Relaxed structures from a DFT study of Si on Sn's site in free-standing monolayer 1T-SnS2

They can include metastable forms and reference structures, such as a clean host or a free molecule. Learned potentials proposed many of the starting structures, and made any amorphous part.

A slab (S72SiSn35, charge +1, net moment 1 μB), relaxed in rev-vdW-DF2:
108
Lattice="22.0974 0 0 -11.0487 19.1369 0 0 0 19" pbc="T T F"
S 5.483 1.055 7.989
S 9.199 1.061 8.008
S 12.906 1.06 8.023
S 16.618 1.051 8.024
S -0.006 4.231 8.001
S 3.655 4.22 7.99
S 14.737 4.246 8.013
S 18.436 4.213 8.004
S 7.364 4.251 7.998
S 11.051 4.253 8.014
S -1.84 7.426 8.002
S 1.837 7.43 8.004
S 5.519 7.435 8.007
S 9.209 7.444 8.014
S 12.889 7.442 8.014
S 16.576 7.429 8.004
S -3.687 10.63 7.997
S 0.004 10.629 8.001
S 3.688 10.635 8.016
S 7.371 10.647 8.022
S 11.046 10.64 8.013
S 14.721 10.642 8.005
S -5.538 13.831 8.002
S -1.842 13.827 8.001
S 1.854 13.829 8.018
S 5.538 13.838 8.036
S 9.219 13.867 8.026
S 12.866 13.861 8.006
S -7.39 17.017 8.002
S -3.696 17.013 8.004
S 0.006 17.014 8.017
S 3.705 17.014 8.037
S 7.386 17.02 8.041
S 1.651 0.954 8.071
S 20.435 0.953 8.089
S 11.039 17.222 8.093
Sn 3.624 -0.001 9.472
Sn 11.048 -0.001 9.5
Sn 14.754 0.001 9.515
Sn 18.474 0.002 9.52
Si 22.096 -0.001 9.496
Sn -1.814 3.139 9.489
Sn 1.809 3.139 9.474
Sn 5.511 3.182 9.464
Sn 9.202 3.186 9.491
Sn 12.892 3.187 9.502
Sn 16.584 3.182 9.492
Sn -3.671 6.357 9.486
Sn -0.001 6.365 9.493
Sn 3.669 6.359 9.484
Sn 7.361 6.376 9.491
Sn 11.047 6.378 9.506
Sn 14.734 6.375 9.498
Sn -5.525 9.568 9.483
Sn -1.841 9.563 9.479
Sn 1.841 9.563 9.491
Sn 5.523 9.567 9.499
Sn 9.206 9.571 9.501
Sn 12.888 9.573 9.498
Sn -7.38 12.78 9.486
Sn -3.687 12.761 9.479
Sn -0.001 12.758 9.485
Sn 3.686 12.759 9.511
Sn 7.377 12.776 9.515
Sn 11.047 12.771 9.493
Sn -1.846 15.949 9.492
Sn 1.844 15.95 9.511
Sn -9.238 15.998 9.492
Sn -5.537 15.954 9.493
Sn 5.536 15.954 9.541
Sn 9.235 15.996 9.527
Sn -3.707 19.135 9.485
S 0.002 1.913 10.9
S -9.39 18.183 10.9
S 9.394 18.184 10.922
S 3.659 2.112 10.958
S 7.342 2.121 10.966
S 11.043 2.123 10.983
S 14.745 2.127 10.989
S 18.436 2.124 10.986
S -1.823 5.276 10.975
S 1.823 5.27 10.969
S 5.508 5.299 10.966
S 9.196 5.309 10.981
S 12.894 5.313 10.986
S 16.587 5.309 10.977
S -3.677 8.495 10.967
S -0.004 8.496 10.972
S 3.673 8.489 10.975
S 7.36 8.502 10.982
S 11.048 8.509 10.985
S 14.737 8.509 10.976
S -5.531 11.705 10.967
S -1.847 11.692 10.967
S 1.834 11.69 10.982
S 5.528 11.699 10.993
S 9.214 11.705 10.989
S 12.891 11.71 10.977
S -7.391 14.92 10.976
S -3.693 14.885 10.972
S -0.008 14.88 10.982
S 3.683 14.884 11.006
S 7.393 14.912 11.011
S 11.057 14.905 10.988
S -5.573 18.081 10.969
S -1.86 18.074 10.976
S 1.849 18.075 10.993
S 5.567 18.083 11.01

A slab (S72SiSn35), relaxed in rev-vdW-DF2:
108
Lattice="22.0974 0 0 -11.0487 19.1369 0 0 0 19" pbc="T T F"
S 5.481 1.054 8.01
S 9.195 1.056 8.012
S 12.901 1.056 8.012
S 16.615 1.054 8.008
S 0 4.237 8.021
S 3.653 4.221 8.01
S 7.356 4.248 8.001
S 11.048 4.249 8
S 14.74 4.248 8
S 18.444 4.222 8.009
S -1.835 7.434 8.028
S 1.834 7.433 8.028
S 5.511 7.436 8.013
S 9.204 7.444 8
S 12.893 7.445 8
S 16.586 7.437 8.013
S -3.68 10.634 8.03
S -0.001 10.629 8.035
S 3.679 10.634 8.028
S 7.365 10.646 8.012
S 11.049 10.643 8.001
S 14.733 10.646 8.014
S -5.529 13.832 8.029
S -1.844 13.822 8.035
S 1.843 13.822 8.034
S 5.528 13.832 8.026
S 9.22 13.863 8.009
S 12.878 13.863 8.01
S -7.38 17.019 8.022
S -3.695 17.009 8.028
S -0.001 17.007 8.027
S 3.694 17.009 8.026
S 7.38 17.019 8.02
S 1.659 0.959 8.088
S 20.438 0.959 8.086
S 11.049 17.221 8.087
Si 0 -0.001 9.496
Sn 3.62 0.001 9.498
Sn 7.339 0 9.499
Sn 11.048 0 9.499
Sn 14.757 0 9.497
Sn 18.477 0.001 9.495
Sn -1.81 3.135 9.497
Sn 1.809 3.135 9.498
Sn 5.509 3.181 9.481
Sn 9.202 3.187 9.482
Sn 12.895 3.187 9.482
Sn 16.588 3.181 9.479
Sn -3.67 6.357 9.499
Sn 0 6.362 9.517
Sn 3.669 6.356 9.499
Sn 7.36 6.376 9.483
Sn 11.048 6.379 9.48
Sn 14.737 6.376 9.483
Sn -5.525 9.569 9.501
Sn -1.842 9.563 9.517
Sn 1.841 9.563 9.516
Sn 5.524 9.569 9.499
Sn 9.207 9.575 9.482
Sn 12.89 9.575 9.483
Sn -7.379 12.781 9.5
Sn -3.688 12.761 9.518
Sn 0 12.758 9.52
Sn 3.688 12.761 9.515
Sn 7.379 12.781 9.497
Sn 11.048 12.776 9.48
Sn -9.239 16.003 9.497
Sn -5.54 15.956 9.518
Sn -1.847 15.951 9.516
Sn 1.846 15.951 9.515
Sn 5.539 15.957 9.515
Sn 9.238 16.003 9.498
S -0.001 1.916 10.906
S -9.39 18.18 10.906
S 9.388 18.18 10.906
S 3.668 2.118 10.975
S 7.354 2.128 10.97
S 11.048 2.131 10.97
S 14.743 2.128 10.969
S 18.429 2.118 10.973
S -1.829 5.274 10.987
S 1.828 5.274 10.987
S 5.519 5.305 10.97
S 9.205 5.315 10.965
S 12.892 5.315 10.965
S 16.578 5.305 10.97
S -3.684 8.491 10.987
S 0 8.494 10.998
S 3.684 8.491 10.986
S 7.369 8.504 10.971
S 11.048 8.508 10.965
S 14.728 8.503 10.972
S -5.538 11.702 10.987
S -1.845 11.693 11
S 1.845 11.693 10.999
S 5.537 11.702 10.985
S 9.214 11.705 10.97
S 12.882 11.705 10.971
S -7.396 14.917 10.988
S -3.693 14.891 10.999
S 0 14.889 10.999
S 3.692 14.89 10.996
S 7.395 14.917 10.986
S 11.049 14.902 10.974
S -5.568 18.084 10.987
S -1.854 18.082 10.986
S 1.853 18.082 10.985
S 5.567 18.084 10.985
